Relaxed crystal structures

NaGeVO5 (Cc), relaxed in r2SCAN:
{"group": "Cc", "cell": {"a": 6.623, "b": 8.636, "c": 7.447, "beta": 116.79}, "sites": [["Na", "4a", 0, 0.1663, 0.25], ["V", "4a", 0.5011, 0.0125, 0.5184], ["Ge", "4a", 0.001, 0.1935, 0.7326], ["O", "4a", 0.5027, 0.0694, 0.7249], ["O", "4a", 0.2064, 0.0654, 0.8962], ["O", "4a", 0.7942, 0.0656, 0.5655], ["O", "4a", 0.3933, 0.1969, 0.3672], ["O", "4a", 0.6054, 0.1948, 0.096]]}

NaVSiO5 (Cc), relaxed in r2SCAN:
{"group": "Cc", "cell": {"a": 6.519, "b": 8.406, "c": 7.301, "beta": 116.63}, "sites": [["Na", "4a", 0, 0.1649, 0.25], ["V", "4a", 0.5011, 0.012, 0.5051], ["Si", "4a", 0.0016, 0.1894, 0.7227], ["O", "4a", 0.4989, 0.0716, 0.7136], ["O", "4a", 0.2017, 0.07, 0.876], ["O", "4a", 0.8024, 0.0687, 0.5665], ["O", "4a", 0.4018, 0.2015, 0.3497], ["O", "4a", 0.599, 0.2006, 0.0937]]}

NaGeVO5 (C2/c), relaxed in r2SCAN:
{"group": "C2/c", "cell": {"a": 6.638, "b": 8.814, "c": 6.793, "beta": 112.47}, "sites": [["Na", "4e", 0, 0.1749, 0.25], ["Ge", "4b", 0.5, 0, 0.5], ["V", "4e", 0, 0.1789, 0.75], ["O", "4e", 0.5, 0.068, 0.75], ["O", "8f", 0.1981, 0.0631, 0.9177], ["O", "8f", 0.4015, 0.2022, 0.391]]}

NaVSiO5 (C2/c), relaxed in r2SCAN:
{"group": "C2/c", "cell": {"a": 6.492, "b": 8.612, "c": 6.549, "beta": 112.11}, "sites": [["Na", "4e", 0, 0.1796, 0.25], ["Si", "4b", 0.5, 0, 0.5], ["V", "4e", 0, 0.1774, 0.75], ["O", "4e", 0.5, 0.0541, 0.75], ["O", "8f", 0.2077, 0.0597, 0.9154], ["O", "8f", 0.4095, 0.1977, 0.4011]]}

NaVO3 (R-3c), relaxed in r2SCAN:
{"group": "R-3c", "cell": {"a": 5.22, "c": 12.794}, "sites": [["Na", "6a", 0, 0, 0.25], ["V", "6b", 0, 0, 0], ["O", "18e", 0.5458, 0, 0.25]]}

NaCuV2O6 (R3), relaxed in r2SCAN:
{"group": "R3", "cell": {"a": 5.144, "c": 13.49}, "sites": [["Na", "3a", 0, 0, 0.272], ["Cu", "3a", 0, 0, 0.7878], ["V", "3a", 0, 0, 0.0137], ["V", "3a", 0, 0, 0.5121], ["O", "9b", 0.5762, 1.0021, 0.2335], ["O", "9b", 0.0103, 0.3932, 0.7366]]}

NaNiVO5 (P-1), relaxed in r2SCAN:
{"group": "P-1", "cell": {"a": 5.366, "b": 5.566, "c": 6.776, "alpha": 105.25, "beta": 101.52, "gamma": 106.61}, "sites": [["Na", "2i", 0.3368, 0.6695, 0.2431], ["Ni", "1a", 0, 0, 0], ["Ni", "1b", 0, 0, 0.5], ["V", "2i", 0.3236, 0.6976, 0.7544], ["O", "2i", 0.0782, 0.6964, 0.8866], ["O", "2i", 0.0856, 0.944, 0.2579], ["O", "2i", 0.2496, 0.3823, 0.5957], ["O", "2i", 0.3064, 0.8976, 0.6065], ["O", "2i", 0.3618, 0.2149, 0.0583]]}

NaCuV2O6 (R-3), relaxed in r2SCAN:
{"group": "R-3", "cell": {"a": 4.979, "c": 29.487}, "sites": [["Na", "6c", 0, 0, 0.6776], ["Cu", "6c", 0, 0, 0.1789], ["V", "6c", 0, 0, 0.0762], ["V", "6c", 0, 0, 0.4317], ["O", "18f", 0.6719, 0.9689, 0.1243], ["O", "18f", 0.6623, 0.7179, 0.0516]]}

NaVO3 (R-3), relaxed in r2SCAN:
{"group": "R-3", "cell": {"a": 5.041, "c": 15.435}, "sites": [["Na", "6c", 0, 0, 0.3557], ["V", "6c", 0, 0, 0.1445], ["O", "18f", 0.3319, 0.0579, 0.2366]]}

NaCuV2O6 (C2/c), relaxed in r2SCAN:
{"group": "C2/c", "cell": {"a": 10.043, "b": 9.012, "c": 5.824, "beta": 109.35}, "sites": [["Na", "4e", 0, 0.2843, 0.25], ["Cu", "4e", 0, 0.9131, 0.25], ["V", "8f", 0.2931, 0.0926, 0.2492], ["O", "8f", 0.1162, 0.0872, 0.1497], ["O", "8f", 0.3542, 0.2651, 0.2933], ["O", "8f", 0.3592, -0.005, 0.041]]}

NaCuV2O6 (C2/c), relaxed in r2SCAN:
{"group": "C2/c", "cell": {"a": 10.063, "b": 10.02, "c": 5.705, "beta": 112.03}, "sites": [["Cu", "4e", 0, 0.2261, 0.25], ["Na", "4e", 0, 0.9019, 0.25], ["V", "8f", 0.3171, 0.0858, 0.2956], ["O", "8f", 0.1386, 0.0933, 0.1824], ["O", "8f", 0.3853, 0.2357, 0.406], ["O", "8f", 0.3672, 0.0388, 0.0374]]}

NaCuV2O6 (R3), relaxed in r2SCAN:
{"group": "R3", "cell": {"a": 4.992, "c": 14.481}, "sites": [["Na", "3a", 0, 0, 0.357], ["Cu", "3a", 0, 0, 0.641], ["V", "3a", 0, 0, 0.1426], ["V", "3a", 0, 0, 0.8553], ["O", "9b", 0.3339, 0.0249, 0.2386], ["O", "9b", 0.6759, 0.9365, 0.757]]}
